Relaxed structures: R-3m AgScO2(01-12) on Fm-3m CaTe(100)

2 cells of AgScO2(01-12) on 2 of CaTe(100), with [01-1-1] along [001]; the film is strained by −0.6% and −1.6% in the plane and +1.1% along its normal. The learned potential PET-MAD placed the film on the substrate, for up to three pairs of terminations. DFT then relaxed up to 6 Å on each side of the interface, with the rest of the substrate held and the rest of the film rigid, and the same atoms of each slab alone.

The interface (14 Ag, 12 Ca, 28 O, 14 Sc and 12 Te atoms), relaxed in r2SCAN+rVV10:
80
Lattice="4.497 4.497 0 -4.497 4.497 0 0 0 50.4" pbc="T T F"
Te -4.494 4.496 7.379
Te 0.003 4.496 7.379
Ca -2.244 2.248 7.544
Ca -2.244 6.745 7.544
Te -2.246 2.25 10.636
Ca -4.49 4.5 10.584
Ca 0.007 4.5 10.584
Te -2.246 6.747 10.636
Te 0 0 13.79
Ca -2.248 2.248 13.79
Ca 2.248 2.248 13.79
Te 0 4.497 13.79
Ca 0 0 16.969
Te -2.248 2.248 16.969
Te 2.248 2.248 16.969
Ca 0 4.497 16.969
Te 0.038 0.038 20.1
Ca 2.286 2.286 20.073
Te -0.051 4.446 20.213
Ca 2.199 6.696 20.183
Ca -4.372 4.62 23.222
Te -2.129 6.864 23.191
Te 2.01 6.505 23.462
Ca -0.265 4.23 23.598
O -3.76 5.23 25.281
Ag 2.91 2.911 25.711
O -0.892 3.601 25.789
Sc -0.689 1.571 26.386
Sc -2.923 3.803 26.385
Ag 0.437 4.928 26.614
O 1.85 6.342 27.078
O -0.497 8.493 27.175
O -0.238 1.969 28.368
O -2.524 4.254 28.368
Sc -2.224 2.268 29.09
Ag 1.131 3.36 29.087
Ag -1.132 5.623 29.087
Sc -0.029 8.96 29.067
O 2.501 4.78 29.735
O 0.288 6.993 29.735
O 0.382 0.387 31.142
O -1.866 2.635 31.142
Ag -0.48 4.007 31.761
Sc 2.895 5.13 31.76
Ag -2.729 6.255 31.761
Sc 0.647 7.378 31.76
O 0.91 5.375 32.377
O -1.338 7.623 32.377
O 3.203 5.457 33.828
O 0.955 7.705 33.828
Ag 0.092 2.331 34.446
Ag -2.156 4.58 34.446
Sc 1.22 5.702 34.445
Sc -1.029 7.951 34.445
O 1.483 3.699 35.062
O -0.765 5.948 35.062
O 3.776 3.781 36.513
O 1.528 6.029 36.513
Ag -1.583 2.904 37.131
Sc 1.792 4.027 37.13
Ag -3.832 5.153 37.131
Sc -0.456 6.275 37.13
O -0.193 4.272 37.747
O -2.441 6.52 37.747
O 2.145 4.37 39.162
O -0.104 6.618 39.162
Ag -0.966 1.259 39.748
Ag -3.215 3.508 39.748
Sc 0.187 4.66 39.817
Sc -2.062 6.909 39.817
O 0.417 2.642 40.373
O -1.831 4.89 40.373
O 0.463 4.936 41.885
O -1.785 7.184 41.885
Sc 0.615 2.838 42.38
Sc -1.633 5.086 42.38
Ag 1.877 6.356 42.392
Ag -0.372 8.605 42.392
O -1.238 3.235 43.029
O -3.486 5.484 43.029

The strained slab of R-3m AgScO2(01-12) alone (14 Ag, 28 O and 14 Sc atoms), relaxed in r2SCAN+rVV10:
56
Lattice="4.497 4.497 0 -4.497 4.497 0 0 0 30.24" pbc="T T F"
O -0.874 3.618 6.542
O -3.122 5.866 6.542
Sc -0.481 1.762 7.176
Sc -2.729 4.011 7.176
Ag 0.499 4.991 7.196
Ag -1.75 7.24 7.197
O 1.916 6.408 7.674
O -0.332 8.656 7.674
O -0.281 1.962 9.184
O -2.529 4.21 9.184
Sc 2.198 6.689 9.745
Sc -0.051 8.937 9.744
Ag 1.1 3.342 9.812
Ag -1.147 5.59 9.812
O 2.488 4.73 10.397
O 0.24 6.979 10.397
O 0.333 0.335 11.817
O -1.916 2.583 11.817
Ag -0.53 3.954 12.435
Sc 2.846 5.077 12.435
Ag -2.778 6.203 12.435
Sc 0.597 7.326 12.435
O 0.861 5.322 13.052
O -1.388 7.571 13.052
O 3.154 5.404 14.502
O 0.905 7.653 14.502
Ag 0.043 2.279 15.121
Ag -2.205 4.527 15.121
Sc 1.17 5.65 15.12
Sc -1.078 7.899 15.12
O 1.433 3.647 15.737
O -0.815 5.895 15.737
O 3.727 3.729 17.188
O 1.478 5.977 17.188
Ag -1.633 2.852 17.806
Sc 1.743 3.974 17.805
Ag -3.881 5.1 17.806
Sc -0.505 6.223 17.805
O -0.242 4.22 18.422
O -2.491 6.468 18.422
O 2.095 4.317 19.837
O -0.153 6.566 19.837
Ag -1.016 1.207 20.423
Ag -3.264 3.455 20.423
Sc 0.137 4.608 20.492
Sc -2.111 6.856 20.492
O 0.368 2.589 21.048
O -1.881 4.838 21.048
O 0.414 4.883 22.56
O -1.835 7.132 22.56
Sc 0.565 2.785 23.055
Sc -1.683 5.034 23.055
Ag 1.827 6.304 23.067
Ag -0.421 8.552 23.067
O -1.287 3.183 23.704
O -3.535 5.431 23.704
